Relaxed crystal structures

NaZnBO3 (C2/c), relaxed in HSE06:
{"group": "C2/c", "cell": {"a": 5.038, "b": 8.804, "c": 5.622, "beta": 101.86}, "sites": [["Zn", "4a", 0, 0, 0], ["Na", "4e", 0, 0.6627, 0.25], ["B", "4e", 0, 0.329, 0.25], ["O", "4e", 0, 0.1725, 0.25], ["O", "8f", 0.2191, 0.4057, 0.1999]]}

NaBaBO3 (C2/m), relaxed in HSE06:
{"group": "C2/m", "cell": {"a": 9.558, "b": 5.558, "c": 6.209, "beta": 99.15}, "sites": [["Na", "2a", 0, 0, 0], ["Na", "2c", 0, 0, 0.5], ["Ba", "4i", 0.1677, 0.5, 0.7418], ["B", "4i", 0.1668, 0.5, 0.2513], ["O", "8j", 0.102, 0.2863, 0.2913], ["O", "4i", 0.2956, 0.5, 0.1769]]}

NaLiTiO3 (C2/m), relaxed in HSE06:
{"group": "C2/m", "cell": {"a": 5.192, "b": 8.864, "c": 5.402, "beta": 107.08}, "sites": [["Ti", "4g", 0, 0.1676, 0], ["Li", "2b", 0, 0.5, 0], ["Li", "2c", 0, 0, 0.5], ["Na", "4h", 0, 0.3431, 0.5], ["O", "4i", 0.1881, 0, 0.2189], ["O", "8j", 0.2429, 0.3225, 0.2021]]}

NaLiGeO3 (C2/m), relaxed in HSE06:
{"group": "C2/m", "cell": {"a": 5.057, "b": 8.698, "c": 5.358, "beta": 106.38}, "sites": [["Ge", "4g", 0, 0.1669, 0], ["Li", "2b", 0, 0.5, 0], ["Li", "2c", 0, 0, 0.5], ["Na", "4h", 0, 0.3436, 0.5], ["O", "4i", 0.1867, 0, 0.2121], ["O", "8j", 0.2435, 0.3215, 0.1983]]}

NaMgAlO3 (C2/m), relaxed in HSE06:
{"group": "C2/m", "cell": {"a": 5.103, "b": 8.745, "c": 5.263, "beta": 108.17}, "sites": [["Al", "4g", 0, 0.1668, 0], ["Mg", "2b", 0, 0.5, 0], ["Mg", "2c", 0, 0, 0.5], ["Na", "4h", 0, 0.3368, 0.5], ["O", "4i", 0.2024, 0, 0.2197], ["O", "8j", 0.2509, 0.3309, 0.2049]]}

NaLiTiO3 (C2), relaxed in HSE06:
{"group": "C2", "cell": {"a": 5.136, "b": 8.959, "c": 5.477, "beta": 108.78}, "sites": [["Ti", "2a", 0, 0.167, 0], ["Ti", "2a", 0, 0.8325, 0], ["Li", "2a", 0, 0.4921, 0], ["Na", "2b", 0, -0.007, 0.5], ["Li", "2b", 0, 0.3178, 0.5], ["Na", "2b", 0, 0.6483, 0.5], ["O", "4c", 0.2136, -0.0046, 0.2009], ["O", "4c", 0.249, 0.3154, 0.2066], ["O", "4c", 0.2596, 0.6837, 0.2134]]}

NaLiTiO3 (C2), relaxed in HSE06:
{"group": "C2", "cell": {"a": 5.214, "b": 9.156, "c": 5.275, "beta": 105.95}, "sites": [["Ti", "2a", 0, 0.167, 0], ["Ti", "2a", 0, 0.8351, 0], ["Na", "2a", 0, 0.503, 0], ["Li", "2b", 0, 0.0514, 0.5], ["Na", "2b", 0, 0.3643, 0.5], ["Li", "2b", 0, 0.7038, 0.5], ["O", "4c", 0.1727, 0.0029, 0.2203], ["O", "4c", 0.2527, 0.308, 0.2109], ["O", "4c", 0.2501, 0.6907, 0.2219]]}

NaLiSiO3 (Cc), relaxed in HSE06:
{"group": "Cc", "cell": {"a": 9.889, "b": 5.681, "c": 4.796, "beta": 89.67}, "sites": [["Li", "4a", 0.16, 0.3565, 0], ["Na", "4a", 0.821, 0.3312, 0.9634], ["Si", "4a", -0.0048, 0.1628, 0.4864], ["O", "4a", 0.115, 0.3315, 0.3907], ["O", "4a", 0.845, 0.2612, 0.4455], ["O", "4a", 0.0147, 0.098, 0.8258]]}

NaLiTiO3 (C2/c), relaxed in HSE06:
{"group": "C2/c", "cell": {"a": 5.505, "b": 8.79, "c": 5.077, "beta": 110.34}, "sites": [["Ti", "4e", 0, 0.0926, 0.25], ["Na", "4e", 0, 0.4272, 0.25], ["Li", "4e", 0, 0.7578, 0.25], ["O", "4d", 0.25, 0.25, 0.5], ["O", "8f", 0.3061, 0.5769, 0.4987]]}

NaLiTiO3 (C2/m), relaxed in HSE06:
{"group": "C2/m", "cell": {"a": 5.275, "b": 9.03, "c": 5.532, "beta": 113.86}, "sites": [["Ti", "4g", 0, 0.1685, 0], ["Na", "2b", 0, 0.5, 0], ["Na", "2c", 0, 0, 0.5], ["Li", "4h", 0, 0.334, 0.5], ["O", "4i", 0.2148, 0, 0.2198], ["O", "8j", 0.28, 0.3063, 0.2168]]}
